Relaxed point defects in NbO3F3K3Tl (I4mm)

Each is one defect in a periodic cell, named by the atoms that it adds and removes. Nearby atoms may have rearranged, and its site needn't be the most stable one. Unless it was free, the lattice is the bulk crystal's, which may come from another functional.

One K vacancy (F27K26Nb9O27Tl9, charge +1), loosely relaxed in r2SCAN+rVV10:
98
Lattice="11.7845 0 0 0 11.7845 0 5.8922 5.8922 12.2661" pbc="T T T"
O 0.033 5.893 0.009
O 3.865 5.892 0.021
O 0.061 1.984 0.094
O 3.874 1.989 0.108
O 7.867 1.961 0.106
O 5.878 3.914 0.093
O 9.838 3.933 0.108
O 1.963 4.064 0.07
O 7.905 5.893 0.067
O 1.963 7.735 0.053
O 5.879 7.873 0.099
O 9.839 7.856 0.112
O 0.055 9.802 0.101
O 3.878 9.796 0.109
O 7.868 9.826 0.108
O 1.965 11.784 0.068
O 5.887 11.788 0.11
O 9.826 11.79 0.089
Tl 1.984 5.892 1.618
F 7.852 3.921 2.082
F 3.657 4.229 2.098
F 12.064 4.239 2.086
F 3.645 7.548 2.101
F 12.077 7.54 2.09
F 7.854 7.867 2.084
F 3.923 11.785 2.085
F 7.86 11.786 2.112
F 11.787 11.788 2.057
Tl 1.977 1.97 2.194
Tl 5.888 1.976 2.178
Tl 9.803 1.981 2.171
Tl 5.907 5.894 2.2
Tl 9.784 5.893 2.197
Tl 1.978 9.805 2.192
Tl 5.889 9.805 2.178
Tl 9.801 9.806 2.168
F 1.968 5.882 3.854
K 3.948 3.896 4.749
K 11.756 3.893 4.74
K 3.951 7.889 4.747
K 11.753 7.895 4.74
K 11.79 11.785 4.719
K 7.864 3.93 4.804
K 7.865 7.858 4.806
K 3.913 11.784 4.795
K 7.864 11.786 4.823
F 5.874 5.892 4.895
F 9.841 5.893 4.914
F 5.896 9.82 4.884
F 9.801 9.804 4.894
F 13.765 9.78 4.925
F 5.896 13.749 4.882
F 9.801 13.767 4.89
F 13.764 13.786 4.926
F 11.779 11.785 7.274
F 7.835 3.941 7.435
F 3.882 3.993 7.39
F 11.842 3.996 7.382
K 5.892 5.888 7.437
K 13.748 5.888 7.384
F 3.883 7.782 7.388
F 7.832 7.832 7.438
F 11.842 7.786 7.381
K 5.882 9.809 7.429
F 3.943 11.781 7.424
F 7.832 11.783 7.432
K 5.882 13.754 7.426
K 9.812 5.889 7.454
K 9.897 9.894 7.464
K 13.665 9.904 7.494
K 9.896 13.678 7.46
K 13.665 13.661 7.495
K 7.844 7.815 9.992
K 15.706 7.819 9.966
K 11.798 7.869 9.957
K 7.881 11.785 9.974
K 15.644 11.783 9.974
K 7.845 15.746 9.988
K 11.801 15.697 9.957
K 15.7 15.745 9.967
O 5.88 5.888 10.249
O 13.735 5.892 10.221
O 9.774 9.722 10.175
O 13.813 9.74 10.24
O 5.866 9.784 10.186
O 5.86 13.786 10.184
O 9.785 13.845 10.173
O 13.811 13.826 10.242
O 9.842 5.89 10.256
Nb 5.856 9.801 12.014
Nb 9.856 9.813 11.982
Nb 5.86 13.765 12.013
Nb 9.856 13.751 11.98
Nb 5.892 5.889 12.091
Nb 9.815 5.889 12.095
Nb 13.74 5.89 12.067
Nb 13.728 9.833 12.054
Nb 13.729 13.733 12.056

One K vacancy (F27K26Nb9O27Tl9, atomic moments summing to 0.9 μB), loosely relaxed in r2SCAN+rVV10:
98
Lattice="11.7845 0 0 0 11.7845 0 5.8922 5.8922 12.2661" pbc="T T T"
O 3.881 5.891 0.039
O 11.799 5.892 0.032
O 1.965 11.784 0.043
O 9.822 11.786 0.049
O 3.905 1.972 0.084
O 7.867 1.961 0.072
O 11.809 1.97 0.065
O 5.886 3.899 0.079
O 9.829 3.922 0.079
O 1.965 3.968 0.059
O 7.901 5.892 0.058
O 1.964 7.819 0.055
O 5.887 7.885 0.078
O 9.829 7.865 0.082
O 3.907 9.811 0.083
O 7.867 9.824 0.072
O 11.808 9.814 0.068
O 5.891 11.785 0.077
Tl 1.984 5.89 1.886
F 11.781 11.784 2.036
Tl 5.885 1.978 2.142
Tl 9.805 1.983 2.141
F 7.854 3.92 2.07
F 3.812 4.062 2.092
F 11.902 4.055 2.078
F 3.81 7.722 2.088
F 11.906 7.726 2.081
F 7.857 7.865 2.07
Tl 5.884 9.801 2.147
Tl 9.804 9.802 2.137
F 3.926 11.784 2.067
F 7.863 11.783 2.071
Tl 1.976 1.964 2.162
Tl 5.912 5.891 2.174
Tl 9.789 5.892 2.17
Tl 1.975 9.816 2.16
F 13.752 5.893 4.435
K 11.783 11.785 4.698
K 3.954 3.886 4.759
K 7.863 3.924 4.781
K 11.75 3.888 4.752
K 3.954 7.896 4.76
K 7.863 7.866 4.783
K 11.75 7.9 4.752
K 3.919 11.786 4.771
K 7.863 11.787 4.772
F 5.886 5.893 4.903
F 9.824 5.894 4.922
F 5.898 9.827 4.905
F 9.794 9.81 4.906
F 13.766 9.798 4.929
F 5.898 13.744 4.899
F 9.795 13.762 4.911
F 13.763 13.771 4.93
K 13.75 5.891 7.287
F 11.775 11.784 7.263
F 7.833 3.938 7.43
F 3.901 3.973 7.398
F 11.822 3.977 7.39
K 5.892 5.889 7.443
F 3.903 7.805 7.399
F 7.834 7.84 7.433
F 11.822 7.804 7.39
K 5.884 9.812 7.445
F 3.944 11.781 7.421
F 7.832 11.782 7.42
K 5.883 13.751 7.442
K 9.809 5.889 7.459
K 9.893 9.893 7.474
K 13.664 9.904 7.493
K 9.893 13.673 7.476
K 13.665 13.66 7.493
K 7.845 7.833 10
K 15.711 7.832 9.978
K 11.794 7.877 9.965
K 7.884 11.784 9.987
K 15.666 11.785 9.988
K 7.844 15.732 9.998
K 11.795 15.69 9.965
K 15.707 15.735 9.975
O 5.887 5.89 10.215
O 9.837 5.892 10.223
O 13.735 5.892 10.194
O 9.769 9.742 10.185
O 5.881 9.81 10.195
O 13.809 9.753 10.212
O 5.88 13.759 10.195
O 9.77 13.825 10.185
O 13.808 13.814 10.212
Nb 13.741 5.892 12.042
Nb 5.876 9.814 12.034
Nb 9.843 9.823 12.001
Nb 13.729 9.833 12.031
Nb 9.843 13.742 12.001
Nb 13.73 13.734 12.031
Nb 5.876 13.754 12.034
Nb 5.889 5.891 12.061
Nb 9.82 5.891 12.065
